Relaxed structures from a DFT study of these cases:
- an O vacancy with added N near the interface of amorphous HfO2 on amorphous In2O3
- an O vacancy near the interface of amorphous HfO2 on amorphous In2O3

They can include metastable forms and reference structures, such as a clean host or a free molecule. Learned potentials proposed many of the starting structures, and made any amorphous part.

A periodic cell (Hf40In52NO157, charge +3, net moment 2 μB), relaxed in r2SCAN:
250
Lattice="11 0 0 0 11 0 0 0 26.2338" pbc="T T T"
O 10.912 9.502 0.025
Hf 7.731 8.178 0.221
Hf 5.5 5.535 0.253
O 9.535 7.182 0.292
O 5.861 9.505 0.252
O 10.948 4.59 0.471
O 3.83 6.512 0.544
In 9.838 0.231 0.622
O 1.091 0.842 0.559
O 7.742 0.883 0.742
In 1.767 5.719 0.676
O 2.716 3.703 0.984
O 2.817 9.698 1.131
In 5.735 0.37 1.378
In 0.778 2.888 1.365
In 4.346 8.327 1.441
O 3.794 1.303 1.587
O 6.472 7.291 1.675
O 8.674 9.364 1.688
O 9.93 1.984 1.873
In 10.714 8.362 1.91
In 7.947 2.84 1.993
O 5.549 4.651 2.032
O 1.502 7.312 2.136
In 2.15 0.167 2.455
O 6.107 2.051 2.641
In 4.202 3.097 2.681
O 1.046 4.809 2.907
O 8.204 4.658 3.121
O 0.203 10.223 3.091
O 5.598 10.166 3.218
O 1.388 1.97 3.277
In 7.442 9.134 3.314
In 6.409 5.965 3.406
O 4.269 7.474 3.426
In 10.14 5.341 3.542
O 10.001 7.449 3.731
In 2.364 6.456 3.815
In 10.322 1.406 3.89
O 8.278 1.914 4.05
O 3.519 4.504 4.191
In 6.352 0.933 4.529
O 7.117 7.546 4.528
O 2.689 10.545 4.501
In 1.588 3.603 4.64
O 4.35 1.974 4.651
O 10.437 3.437 4.739
In 4.23 9.037 4.854
O 7.859 10.366 4.945
In 0.805 9.574 5.035
In 8.238 3.621 5.298
O 2.249 8.043 5.333
O 6.353 4.989 5.352
O 1.33 5.571 5.606
In 8.95 7.52 5.621
O 10.738 0.467 5.698
O 9.199 5.484 5.654
In 4.772 3.68 5.831
In 3.205 0.861 6.113
O 6.706 2.402 6.181
O 5.111 10.681 6.18
O 1.865 2.57 6.451
O 10.363 8.879 6.476
In 9.012 10.567 6.619
O 4.623 7.889 6.661
In 10.759 4.899 6.922
In 6.043 6.325 6.988
In 2.618 6.698 7.034
O 7.568 7.843 7.184
O 4.211 5.164 7.331
O 9.737 3.053 7.435
In 0.358 1.555 7.52
O 4.227 2.312 7.513
O 1.906 10.876 7.59
In 6.018 1.284 7.782
In 5.788 9.303 7.811
O 7.454 10.741 8.044
O 1.502 4.963 8.188
O 10.048 6.404 8.257
O 10.158 0.052 8.411
In 2.905 3.554 8.525
O 7.28 5.124 8.55
O 1.663 7.642 8.62
In 0.349 9.215 8.551
O 4.757 10.912 9.027
In 8.261 7.097 9.074
In 8.691 3.445 9.205
O 6.017 7.671 9.165
O 1.471 2.127 9.394
O 6.671 2.386 9.494
In 2.684 0.29 9.557
In 0.58 6.024 9.71
O 9.526 8.768 9.742
In 5.946 4.368 9.923
In 8.725 10.83 9.984
O 10.19 4.441 10.18
O 4.03 4.002 10.285
O 1.315 9.972 10.4
O 9.252 1.867 10.642
O 3.624 6.662 10.595
In 5.607 0.94 10.825
O 6.827 10.24 10.783
N 3.736 7.847 10.948
In 0.25 2.842 11.084
In 6.002 8.379 11.072
O 3.615 1.014 11.321
O 7.789 7.192 11.275
O 1.492 4.659 11.419
O 7.298 4.366 11.512
O 0.486 7.14 11.488
In 9.635 8.243 11.837
In 1.835 8.732 11.948
In 3.391 4.965 12.097
O 9.054 10.283 12.073
In 8.229 2.688 12.442
O 6.664 1.311 12.547
O 0.943 1.611 12.759
O 10.133 3.711 12.902
In 3.047 2.009 13.037
In 0.178 5.504 12.965
In 7.696 5.809 12.968
O 5.855 8.814 13.066
O 4.474 3.537 13.161
O 0.194 9.002 13.336
In 7.22 10.407 13.28
O 9.461 6.804 13.424
O 3.148 9.046 13.498
In 10.333 10.88 13.584
O 3.635 6.163 13.812
O 9.252 1.607 14.026
O 1.592 3.986 14.128
O 7.331 3.662 14.289
O 6.22 6.149 14.393
O 3.703 0.918 14.623
Hf 0.157 2.655 14.585
Hf 4.6 7.979 14.573
O 8.862 9.435 14.662
O 0.652 6.355 14.842
Hf 5.402 4.181 14.888
In 2.279 10.367 14.866
O 6.955 0.367 15.182
O 0.556 0.538 15.164
Hf 10.443 8.002 15.208
Hf 2.391 5.509 15.493
O 6.26 8.47 15.631
Hf 8.013 2.199 15.672
O 9.746 3.608 15.709
O 1.237 8.783 15.74
O 3.594 3.87 15.879
O 3.899 9.694 16.108
Hf 4.966 0.556 16.242
O 5.94 2.577 16.239
O 9.058 6.485 16.154
O 3.461 7.13 16.196
Hf 7.086 6.88 16.485
Hf 8.117 10.043 16.545
O 9.223 0.789 16.608
O 0.993 2.473 16.551
O 5.781 5.279 16.679
O 9.975 9.1 16.943
Hf 9.384 4.758 17.302
Hf 0.187 0.834 17.433
O 1.816 5.07 17.367
Hf 2.418 8.507 17.365
O 8.087 3.206 17.525
O 6.321 10.752 17.517
O 3.686 1.15 17.621
Hf 2.62 3.135 17.664
O 7.599 8.359 17.727
O 1.499 10.358 17.898
Hf 6.31 3.977 18.072
O 0.797 7.461 18.103
O 7.658 5.627 18.28
O 4.451 3.441 18.542
O 10.651 4.485 18.753
O 8.58 10.281 18.824
O 1.538 1.684 18.931
O 10.118 1.58 19.033
Hf 10.165 8.617 18.961
O 3.23 9.032 19.194
Hf 6.617 9.657 19.161
Hf 2.968 0.136 19.403
Hf 1.273 5.833 19.36
O 5.838 7.848 19.46
O 2.171 3.896 19.625
O 3.207 6.276 19.578
O 9.072 7.263 19.88
O 5 10.721 19.915
Hf 0.264 2.955 20.138
O 6.158 4.482 20.108
Hf 7.168 6.424 20.26
O 10.598 9.987 20.335
Hf 8.985 0.591 20.424
Hf 4.13 3.664 20.529
O 7.244 1.804 20.57
O 0.501 7.509 20.586
Hf 4.056 7.662 20.574
O 3.699 1.702 20.776
O 7.239 10.246 21.058
O 0.332 4.948 21.155
O 2.01 10.729 21.222
O 9.618 2.498 21.335
O 8.482 5.144 21.278
Hf 5.671 0.778 21.542
O 5.504 6.642 21.578
Hf 7.503 3.488 21.827
Hf 0.913 9.116 21.809
Hf 9.93 6.554 21.85
O 1.128 2.481 21.975
O 3.241 4.729 21.965
O 7.842 7.591 21.997
O 5.415 2.85 22.14
O 2.798 8.036 22.099
O 9.335 0.146 22.378
O 10.046 8.541 22.66
O 4.298 10.927 22.727
Hf 2.522 1.077 22.819
Hf 8.08 9.571 22.898
Hf 1.355 4.461 23.011
O 6.52 4.774 23.204
O 0.656 6.468 23.193
Hf 10.271 1.785 23.283
Hf 6.574 6.787 23.427
O 6.816 0.318 23.503
O 8.257 2.771 23.506
Hf 4.485 4.399 23.598
O 6.203 8.821 23.652
O 0.849 0.571 23.78
O 3.036 2.828 23.8
O 9.201 6.292 23.898
O 1.192 9.015 23.88
O 10.802 3.659 24.01
O 4.654 6.408 24.098
Hf 2.666 7.295 24.083
O 2.542 5.225 24.473
Hf 5.063 10.302 24.538
Hf 10.492 7.874 24.714
O 8.614 9.035 24.817
O 3.169 0.443 24.859
O 3.559 8.919 24.946
O 9.397 1.112 25.014
Hf 7.467 1.766 25.088
In 9.421 4.737 25.311
O 4.999 3.88 25.497
O 6.946 6.552 25.473
O 5.514 1.139 25.568
O 1.273 7.309 25.627
Hf 1.821 10.116 25.575
In 3.572 2.26 25.865
O 7.884 3.571 26.167

A periodic cell (Hf40In52NO157, charge +2, net moment 1 μB), relaxed in r2SCAN:
250
Lattice="11 0 0 0 11 0 0 0 26.2338" pbc="T T T"
O 10.877 9.491 -0.002
O 9.527 7.148 0.246
Hf 7.724 8.148 0.185
Hf 5.634 5.445 0.302
O 5.836 9.472 0.255
O 10.976 4.574 0.419
In 1.831 5.668 0.484
O 3.932 6.407 0.51
In 9.818 0.232 0.628
O 1.046 0.815 0.583
O 7.708 0.9 0.742
O 2.701 3.661 0.99
O 2.781 9.641 1.124
In 5.704 0.335 1.384
In 0.74 2.889 1.413
In 4.318 8.261 1.363
O 3.756 1.256 1.59
O 6.518 7.183 1.615
O 8.674 9.357 1.635
O 9.889 1.974 1.922
In 10.747 8.293 1.853
In 7.9 2.841 2.016
O 1.519 7.164 2.043
O 5.593 4.585 2.091
In 2.11 0.118 2.456
O 6.075 1.997 2.655
In 4.188 3.055 2.669
O 0.966 4.665 2.917
O 0.214 10.114 3.075
O 8.178 4.658 3.157
O 5.598 10.15 3.236
O 1.32 1.889 3.314
In 7.481 9.187 3.284
In 6.308 6.021 3.445
O 4.314 7.43 3.38
In 10.127 5.305 3.565
In 2.374 6.38 3.742
O 10.032 7.415 3.688
In 10.253 1.401 3.965
O 8.225 1.956 4.074
O 3.499 4.495 4.134
O 7.126 7.602 4.476
O 2.678 10.511 4.521
In 6.318 0.92 4.566
O 4.29 1.99 4.649
In 1.596 3.531 4.63
In 4.263 9.012 4.84
O 10.417 3.378 4.901
O 7.906 10.409 4.903
In 0.798 9.51 5.024
O 2.278 7.981 5.235
In 8.125 3.69 5.273
O 6.325 5.068 5.402
O 1.313 5.524 5.548
O 9.227 5.47 5.643
In 8.936 7.486 5.555
O 10.679 0.394 5.738
In 4.762 3.695 5.81
In 3.179 0.848 6.123
O 6.641 2.435 6.182
O 5.096 10.704 6.175
O 1.81 2.535 6.462
O 10.387 8.792 6.478
O 4.645 7.911 6.673
In 8.97 10.423 6.651
In 10.795 4.706 6.836
In 2.589 6.667 6.942
O 4.116 5.173 7.215
In 5.998 6.312 7.185
O 7.68 7.854 7.178
In 0.288 1.495 7.549
O 4.187 2.321 7.506
O 1.837 10.857 7.608
O 9.815 3.017 7.709
In 5.97 1.309 7.81
In 5.729 9.303 7.921
O 7.397 10.761 8
O 1.433 5 8.207
O 9.781 5.807 8.405
In 2.882 3.613 8.484
O 1.62 7.658 8.457
O 10.047 10.934 8.503
O 7.161 5.014 8.601
In 0.438 9.311 8.562
O 4.657 10.865 8.994
In 8.262 7.087 9.075
O 6.11 7.606 9.121
O 1.484 2.109 9.332
In 9 3.988 9.412
In 2.663 0.307 9.588
In 0.512 6.266 9.635
O 6.569 2.05 9.678
O 10.084 8.11 9.815
In 8.498 0.188 9.958
In 5.998 4.054 10.05
O 4.039 4.328 10.074
O 1.306 9.993 10.429
O 9.352 2.053 10.607
O 6.818 10.019 10.587
O 10.587 4.645 10.668
O 3.641 8.111 10.694
In 5.474 0.611 10.907
In 0.394 2.734 11.047
In 6.148 8.132 11.208
O 7.627 4.281 11.315
N 4.314 7.138 11.319
O 7.962 7.077 11.291
O 3.539 1.073 11.36
O 1.376 6.658 11.586
In 9.629 8.307 11.842
O 1.958 3.897 11.881
In 3.45 5.319 11.906
In 1.946 8.665 11.891
O 9.067 10.35 11.916
O 6.734 1.132 12.437
In 8.227 2.566 12.419
O 0.772 1.619 12.817
In 0.38 5.377 12.94
In 3.017 2.368 12.963
O 4.597 3.808 12.968
In 8.178 5.499 13.03
O 9.883 3.938 13.149
O 5.862 8.917 13.144
O 0.216 9.034 13.174
O 9.732 6.861 13.356
In 7.305 10.365 13.362
In 10.431 10.97 13.408
O 3.141 9.102 13.5
O 9.199 1.576 14.026
O 4.033 6.133 14.149
O 7.234 3.551 14.158
O 1.449 4.042 14.385
O 6.777 6.095 14.437
O 3.643 1.152 14.545
O 8.875 9.451 14.615
Hf 0.048 2.682 14.67
Hf 5.399 4.406 14.747
O 0.863 6.521 14.746
Hf 4.562 8.18 14.678
In 2.294 10.539 14.775
Hf 10.54 8.036 15.126
O 6.909 0.433 15.181
O 0.493 0.562 15.171
Hf 2.48 5.594 15.552
Hf 7.928 2.273 15.677
O 6.269 8.508 15.734
O 1.246 8.937 15.664
O 9.621 3.633 15.763
O 3.61 3.908 15.856
O 3.934 9.849 15.973
Hf 4.936 0.702 16.173
O 5.902 2.69 16.231
O 9.244 6.555 16.2
O 3.4 7.301 16.306
Hf 7.187 6.902 16.388
Hf 8.108 10.123 16.51
O 9.141 0.886 16.609
O 0.872 2.482 16.609
O 5.728 5.452 16.615
O 10.069 9.4 16.899
Hf 9.356 4.791 17.348
Hf 0.097 0.789 17.417
O 1.807 5.117 17.384
Hf 2.266 8.579 17.373
O 6.252 10.771 17.467
O 3.668 1.222 17.602
Hf 2.564 3.158 17.632
O 7.995 3.272 17.563
O 7.839 8.405 17.721
O 1.551 10.458 17.861
Hf 6.205 4.082 17.97
O 0.68 7.519 18.081
O 7.626 5.699 18.213
O 4.382 3.514 18.523
O 10.63 4.498 18.778
Hf 9.943 8.65 18.819
O 8.492 10.404 18.8
O 1.506 1.71 18.936
O 10.088 1.591 19.046
Hf 6.571 9.714 19.113
O 3.192 9.078 19.161
Hf 2.938 0.193 19.368
Hf 1.234 5.86 19.364
O 5.845 7.879 19.353
O 2.128 3.921 19.628
O 3.17 6.293 19.579
O 9.058 7.219 19.879
O 4.968 10.748 19.903
Hf 0.244 2.958 20.133
O 6.128 4.511 20.055
Hf 7.142 6.437 20.207
O 10.517 9.938 20.233
Hf 8.94 0.63 20.426
Hf 4.094 3.709 20.508
Hf 4.039 7.716 20.494
O 7.21 1.82 20.597
O 0.506 7.458 20.604
O 3.685 1.738 20.755
O 7.194 10.262 21.044
O 0.293 4.937 21.175
O 1.943 10.775 21.191
O 9.582 2.514 21.346
O 8.437 5.153 21.261
Hf 5.624 0.808 21.528
O 5.481 6.688 21.491
Hf 0.859 9.122 21.716
Hf 7.462 3.512 21.824
Hf 9.908 6.548 21.818
O 1.095 2.487 21.982
O 3.196 4.736 21.978
O 7.807 7.607 21.981
O 2.791 8.098 22.023
O 5.376 2.883 22.135
O 9.329 0.141 22.367
O 10.023 8.541 22.616
O 4.261 10.953 22.724
Hf 2.464 1.076 22.819
Hf 8.054 9.573 22.868
Hf 1.321 4.458 23.009
O 6.468 4.806 23.183
O 0.675 6.485 23.18
Hf 10.229 1.802 23.289
Hf 6.479 6.825 23.36
O 6.79 0.344 23.514
O 8.208 2.804 23.52
Hf 4.45 4.401 23.6
O 6.167 8.854 23.626
O 0.807 0.613 23.814
O 2.999 2.827 23.806
O 1.169 9.057 23.804
O 9.242 6.286 23.874
O 4.558 6.443 23.939
O 10.763 3.67 24.003
Hf 2.633 7.324 23.979
O 2.495 5.236 24.51
Hf 5.029 10.316 24.522
Hf 10.485 7.88 24.658
O 8.595 9.021 24.78
O 3.129 0.424 24.864
O 3.538 8.91 24.914
O 9.352 1.141 25.029
Hf 7.422 1.779 25.088
In 9.402 4.761 25.32
O 6.909 6.564 25.389
O 4.985 3.867 25.489
O 5.477 1.128 25.582
O 1.294 7.391 25.59
Hf 1.788 10.074 25.56
In 3.536 2.237 25.863
O 7.807 3.644 26.197

A periodic cell (Hf40In52NO157, charge +2, net moment 1 μB), relaxed in r2SCAN:
250
Lattice="11 0 0 0 11 0 0 0 26.2338" pbc="T T T"
Hf 7.719 8.158 0.18
Hf 5.623 5.454 0.297
O 9.524 7.16 0.251
O 5.836 9.483 0.258
O 10.969 4.589 0.423
In 1.824 5.682 0.492
O 3.925 6.421 0.512
In 9.817 0.237 0.634
O 1.045 0.829 0.58
O 7.706 0.908 0.751
O 2.699 3.678 0.987
O 2.785 9.657 1.121
In 5.699 0.349 1.386
In 0.742 2.903 1.4
In 4.318 8.274 1.367
O 3.753 1.274 1.591
O 6.514 7.202 1.622
O 8.669 9.37 1.627
O 9.886 1.998 1.907
In 10.735 8.306 1.85
In 7.895 2.856 2.018
O 1.509 7.186 2.042
O 5.588 4.589 2.083
In 2.109 0.133 2.45
O 6.076 2.007 2.66
In 4.184 3.063 2.674
O 0.966 4.695 2.917
O 0.207 10.133 3.053
O 8.174 4.67 3.16
O 5.582 10.152 3.222
O 1.326 1.918 3.301
In 7.456 9.178 3.256
In 6.307 6.012 3.44
O 4.3 7.43 3.379
In 10.118 5.328 3.562
In 2.368 6.392 3.734
O 9.994 7.434 3.68
In 10.261 1.436 3.938
O 8.231 1.968 4.076
O 3.501 4.493 4.143
O 7.078 7.614 4.471
O 2.676 10.518 4.502
In 6.322 0.917 4.561
O 4.307 1.972 4.647
In 1.592 3.555 4.63
In 4.254 9.01 4.836
O 10.414 3.418 4.892
O 7.898 10.405 4.876
In 0.786 9.532 5.004
O 2.258 8.001 5.223
In 8.133 3.691 5.291
O 6.319 5.035 5.386
O 1.311 5.552 5.543
In 8.887 7.529 5.547
O 10.707 0.434 5.695
O 9.197 5.509 5.657
In 4.767 3.661 5.817
In 3.194 0.829 6.118
O 6.666 2.4 6.203
O 5.099 10.663 6.168
O 1.854 2.547 6.444
O 10.333 8.837 6.441
In 8.974 10.519 6.609
O 4.594 7.876 6.679
In 10.777 4.79 6.826
In 2.606 6.688 6.927
O 4.121 5.144 7.22
In 5.985 6.28 7.159
O 7.578 7.806 7.152
In 0.318 1.553 7.515
O 4.215 2.282 7.511
O 1.851 10.856 7.581
O 9.827 3.086 7.668
In 6.003 1.258 7.833
In 5.729 9.256 7.918
O 7.413 10.686 8.01
O 1.482 4.974 8.152
O 10.088 0.051 8.399
O 1.497 7.647 8.398
In 2.922 3.586 8.486
O 7.203 4.993 8.546
O 9.811 5.926 8.466
In 0.37 9.337 8.509
O 4.666 10.816 9.003
In 8.211 7.135 9.066
O 6.049 7.553 9.15
O 1.515 2.109 9.327
In 8.994 3.947 9.399
In 2.675 0.288 9.56
In 0.587 6.149 9.587
O 6.508 2.054 9.688
O 9.607 8.687 9.698
In 6.025 4.05 9.974
In 8.649 10.823 9.976
O 4.066 4.316 10.089
O 1.272 9.995 10.382
O 9.363 1.882 10.603
O 10.623 4.522 10.576
O 3.441 7.883 10.634
O 6.789 9.956 10.618
In 5.497 0.595 10.916
In 0.38 2.644 11.045
In 6.137 8.067 11.236
O 3.532 1.059 11.35
O 7.651 4.206 11.274
O 7.976 6.997 11.284
N 4.23 7.107 11.366
O 0.702 6.992 11.472
In 9.73 8.18 11.783
O 1.926 4.038 11.852
In 1.904 8.715 11.881
In 3.631 5.19 11.999
O 9.027 10.218 12.054
In 8.214 2.452 12.351
O 6.699 1.052 12.507
O 0.814 1.595 12.821
In 0.397 5.327 12.857
In 2.963 2.307 12.991
O 4.601 3.661 13.042
In 8.2 5.401 13.032
O 9.905 3.898 13.093
O 5.878 8.81 13.192
O 0.222 9.034 13.213
O 9.683 6.829 13.41
In 7.302 10.276 13.422
O 3.124 9.061 13.488
In 10.399 10.923 13.475
O 9.212 1.568 14.015
O 7.244 3.517 14.1
O 4.093 6.057 14.163
O 1.485 3.961 14.373
O 6.852 6.03 14.482
O 3.622 1.086 14.564
O 0.958 6.489 14.57
Hf 0.051 2.652 14.698
Hf 4.541 8.132 14.705
Hf 5.435 4.363 14.793
O 8.91 9.385 14.776
In 2.264 10.473 14.802
Hf 10.548 7.914 15.05
O 6.938 0.408 15.212
O 0.499 0.542 15.179
Hf 2.482 5.529 15.541
Hf 7.932 2.281 15.646
O 9.62 3.664 15.724
O 1.186 8.867 15.696
O 6.192 8.427 15.799
O 3.62 3.876 15.883
O 3.913 9.803 15.986
Hf 4.933 0.673 16.17
O 5.91 2.682 16.209
O 9.331 6.551 16.227
O 3.362 7.252 16.285
Hf 7.226 6.896 16.392
O 9.154 0.973 16.615
O 0.86 2.458 16.627
O 5.745 5.444 16.633
Hf 8.173 10.187 16.597
O 10.178 9.71 17.132
Hf 9.375 4.773 17.35
O 1.765 5.095 17.36
Hf 2.278 8.557 17.379
Hf 0.092 0.715 17.454
O 7.996 3.276 17.54
O 6.232 10.728 17.467
O 3.704 1.232 17.611
Hf 2.556 3.122 17.636
O 7.961 8.411 17.694
O 1.673 10.469 17.809
Hf 6.217 4.082 17.989
O 0.674 7.516 18.094
O 7.653 5.699 18.215
O 4.383 3.524 18.526
O 10.623 4.478 18.798
Hf 9.986 8.649 18.864
O 8.414 10.448 18.86
O 1.512 1.674 18.958
O 10.093 1.567 19.073
Hf 6.543 9.715 19.138
O 3.208 9.053 19.176
O 5.861 7.858 19.336
Hf 2.953 0.178 19.371
Hf 1.223 5.845 19.363
O 2.122 3.906 19.619
O 3.163 6.274 19.566
O 9.05 7.221 19.909
O 4.969 10.763 19.913
Hf 0.246 2.94 20.14
O 6.138 4.511 20.062
Hf 7.153 6.436 20.215
O 10.522 9.953 20.258
Hf 8.92 0.646 20.452
Hf 4.092 3.706 20.507
Hf 4.038 7.686 20.495
O 7.199 1.833 20.613
O 0.496 7.469 20.595
O 3.685 1.741 20.769
O 7.157 10.264 21.086
O 0.301 4.942 21.176
O 1.956 10.764 21.197
O 8.439 5.156 21.282
O 9.578 2.526 21.36
Hf 5.621 0.816 21.549
O 5.489 6.686 21.495
Hf 0.869 9.121 21.728
Hf 7.461 3.519 21.842
Hf 9.907 6.552 21.827
O 1.093 2.486 21.989
O 3.195 4.742 21.973
O 7.804 7.615 21.997
O 2.793 8.081 22.02
O 5.373 2.894 22.149
O 9.317 0.148 22.388
O 10.024 8.547 22.624
O 4.259 10.949 22.733
Hf 2.465 1.077 22.821
Hf 8.05 9.577 22.88
Hf 1.321 4.462 23.01
O 6.469 4.81 23.198
O 0.677 6.493 23.179
Hf 10.23 1.807 23.3
Hf 6.48 6.829 23.368
O 6.784 0.355 23.535
O 8.211 2.813 23.535
Hf 4.448 4.406 23.597
O 6.171 8.855 23.653
O 0.807 0.612 23.817
O 2.995 2.834 23.805
O 1.177 9.059 23.806
O 9.242 6.294 23.883
O 4.559 6.447 23.945
O 10.766 3.677 24.01
Hf 2.635 7.326 23.985
O 2.495 5.241 24.51
Hf 5.029 10.323 24.534
Hf 10.484 7.888 24.663
O 8.602 9.035 24.79
O 3.129 0.435 24.867
O 3.538 8.915 24.917
O 9.354 1.152 25.04
Hf 7.421 1.785 25.098
In 9.395 4.765 25.321
O 6.91 6.566 25.397
O 4.98 3.875 25.489
O 5.471 1.141 25.592
O 1.291 7.395 25.591
Hf 1.788 10.085 25.56
In 3.532 2.25 25.863
O 7.8 3.654 26.202
O 10.878 9.501 26.229

A periodic cell (Hf40In52NO157, charge -1), relaxed in r2SCAN:
250
Lattice="11 0 0 0 11 0 0 0 26.2338" pbc="T T T"
O 10.891 9.5 0.01
Hf 7.723 8.141 0.219
O 5.835 9.495 0.244
Hf 5.514 5.537 0.287
O 9.527 7.167 0.276
O 10.964 4.577 0.415
O 3.83 6.5 0.513
In 9.833 0.237 0.644
O 1.06 0.862 0.554
O 7.733 0.857 0.737
In 1.77 5.712 0.653
O 2.705 3.701 0.984
O 2.784 9.726 1.105
In 5.718 0.378 1.374
In 0.751 2.914 1.401
In 4.298 8.33 1.415
O 3.776 1.313 1.588
O 6.429 7.229 1.601
O 8.665 9.348 1.668
O 9.889 1.993 1.895
In 10.734 8.369 1.91
In 7.927 2.918 2.023
O 5.559 4.655 2.064
O 1.529 7.313 2.089
In 2.114 0.194 2.449
O 6.103 2.06 2.605
In 4.186 3.123 2.688
O 1.028 4.809 2.876
O 8.272 4.834 2.861
O 0.199 10.227 3.069
O 5.594 10.22 3.203
O 1.353 2 3.279
In 7.464 9.277 3.331
In 6.52 5.984 3.397
O 4.234 7.571 3.396
In 10.143 5.345 3.562
O 10.091 7.463 3.727
In 2.346 6.514 3.818
In 10.257 1.482 3.935
O 8.234 2.141 4.09
O 3.489 4.594 4.156
O 7.209 7.622 4.434
O 2.67 10.654 4.503
In 6.32 1.058 4.565
O 4.338 2.109 4.634
In 1.589 3.643 4.657
O 10.448 3.474 4.758
In 4.21 9.142 4.819
O 7.918 10.569 4.873
In 0.809 9.687 5.069
O 2.224 8.114 5.295
O 6.427 5.106 5.363
In 8.321 3.641 5.591
O 9.253 5.532 5.629
O 1.315 5.626 5.588
In 9.017 7.561 5.587
O 10.684 0.52 5.703
In 4.779 3.86 5.81
O 5.092 10.791 6.089
In 3.222 0.947 6.173
O 6.678 2.498 6.197
O 1.794 2.571 6.442
O 10.386 8.944 6.465
O 4.613 8.073 6.609
In 8.944 10.553 6.661
In 10.789 4.986 6.99
In 6.054 6.533 7.04
In 2.646 6.803 7.019
O 7.665 8.029 7.081
O 4.242 5.373 7.238
O 4.218 2.497 7.397
O 9.628 3.206 7.472
In 0.332 1.593 7.579
O 1.906 10.883 7.629
In 6.042 1.583 7.909
In 5.652 9.544 7.857
O 7.378 10.901 8.037
O 1.59 5.019 8.164
O 10.059 6.466 8.299
O 10.063 0.165 8.373
O 7.287 5.298 8.523
In 2.896 3.52 8.627
O 1.666 7.729 8.598
In 0.341 9.337 8.568
O 4.744 0.222 8.937
In 8.24 7.302 9.025
O 6.009 7.847 8.995
O 1.464 2.104 9.398
In 8.654 3.659 9.393
O 6.662 2.602 9.599
O 9.519 8.932 9.636
In 2.74 0.065 9.734
In 0.663 6.091 9.691
In 8.607 10.918 9.992
O 10.415 4.443 10.147
In 5.952 4.81 10.083
O 4.086 3.96 10.215
O 1.007 10.126 10.479
O 3.638 9.196 10.623
O 9.273 1.923 10.654
O 6.657 10.27 10.83
In 5.544 1.103 10.883
In 5.527 8.351 11.027
In 0.307 2.807 11.087
O 7.874 7.495 11.118
O 3.55 1.177 11.372
O 7.702 4.466 11.359
O 0.519 7.223 11.425
O 1.673 4.78 11.548
N 5.38 6.259 11.557
In 9.698 8.336 11.751
In 1.98 8.754 11.768
In 3.661 5.165 12.022
O 9.022 10.332 12.038
O 6.72 1.379 12.539
In 8.254 2.798 12.482
In 7.354 6.178 12.655
O 0.897 1.551 12.761
O 10.247 3.678 12.908
In 0.114 5.549 12.859
In 2.982 2.164 13.115
In 7.157 10.397 13.142
O 4.507 3.546 13.175
O 5.845 8.783 13.187
O 9.418 6.86 13.336
O 0.243 9.072 13.303
In 10.408 10.972 13.405
O 3.099 8.733 13.555
O 9.229 1.603 14.024
O 1.665 3.818 14.214
O 3.91 5.938 14.169
O 7.229 3.603 14.311
O 3.622 0.855 14.584
Hf 0.133 2.622 14.609
O 6.451 6.202 14.564
O 8.795 9.36 14.633
O 0.693 6.335 14.722
Hf 4.656 7.931 14.66
In 2.241 10.243 14.74
Hf 5.359 4.293 14.853
O 6.882 0.341 15.142
Hf 10.41 8.001 15.084
O 0.539 0.49 15.153
Hf 2.375 5.462 15.507
Hf 7.928 2.181 15.632
O 9.719 3.607 15.689
O 1.186 8.73 15.731
O 6.246 8.46 15.868
O 3.583 3.823 15.967
O 3.854 9.661 16.075
Hf 4.908 0.537 16.185
O 9.163 6.491 16.216
O 5.888 2.547 16.294
O 3.369 7.1 16.319
Hf 7.142 6.823 16.495
Hf 8.071 10.022 16.454
O 9.146 0.78 16.581
O 0.912 2.413 16.613
O 5.734 5.306 16.74
O 10.019 9.276 16.875
Hf 9.399 4.713 17.293
Hf 0.109 0.726 17.377
O 1.724 5.02 17.38
Hf 2.327 8.475 17.357
O 8.061 3.192 17.499
O 6.251 10.686 17.483
O 3.656 1.113 17.622
Hf 2.579 3.089 17.655
O 7.836 8.328 17.797
O 1.505 10.352 17.888
Hf 6.259 3.927 18.026
O 0.685 7.452 18.143
O 7.663 5.58 18.274
O 4.413 3.384 18.572
O 10.608 4.425 18.8
Hf 9.947 8.585 18.808
O 8.499 10.345 18.813
O 10.095 1.522 19.029
O 1.509 1.629 18.963
Hf 6.587 9.64 19.12
O 3.186 8.995 19.202
Hf 2.925 0.106 19.365
Hf 1.219 5.798 19.367
O 5.841 7.802 19.386
O 2.138 3.857 19.642
O 3.165 6.227 19.585
O 9.091 7.15 19.902
O 4.971 10.685 19.91
Hf 0.248 2.893 20.124
O 6.143 4.433 20.1
Hf 7.162 6.37 20.218
O 10.515 9.861 20.254
Hf 8.96 0.56 20.415
Hf 4.098 3.628 20.532
Hf 4.036 7.63 20.528
O 7.217 1.761 20.582
O 0.536 7.385 20.666
O 3.671 1.663 20.796
O 7.198 10.206 21.054
O 0.299 4.88 21.19
O 1.946 10.706 21.217
O 9.595 2.452 21.333
O 8.441 5.102 21.302
Hf 5.636 0.736 21.529
O 5.498 6.616 21.533
Hf 0.865 9.059 21.74
Hf 7.461 3.45 21.824
Hf 9.921 6.499 21.838
O 1.098 2.431 21.993
O 3.214 4.697 21.979
O 7.819 7.57 21.982
O 2.807 8.014 22.077
O 5.387 2.811 22.151
O 9.344 0.088 22.369
O 10.028 8.494 22.645
O 4.272 10.888 22.726
Hf 2.496 1.035 22.81
Hf 8.059 9.529 22.878
Hf 1.334 4.418 23.02
O 6.483 4.742 23.206
O 0.642 6.421 23.228
Hf 10.251 1.75 23.277
Hf 6.539 6.763 23.388
O 6.8 0.281 23.509
O 8.233 2.728 23.497
Hf 4.458 4.377 23.613
O 6.175 8.794 23.642
O 0.839 0.557 23.824
O 3.004 2.801 23.806
O 1.169 8.998 23.835
O 9.191 6.26 23.892
O 10.77 3.619 24.007
O 4.614 6.402 24.034
Hf 2.644 7.279 24.048
O 2.525 5.204 24.487
Hf 5.05 10.28 24.539
Hf 10.48 7.846 24.694
O 8.589 8.995 24.797
O 3.164 0.426 24.859
O 3.531 8.903 24.929
O 9.384 1.081 25.013
Hf 7.457 1.736 25.095
In 9.402 4.718 25.305
O 6.929 6.53 25.43
O 4.975 3.882 25.515
Hf 1.786 10.107 25.539
O 5.497 1.131 25.561
O 1.268 7.324 25.617
In 3.543 2.249 25.871
O 7.867 3.547 26.149
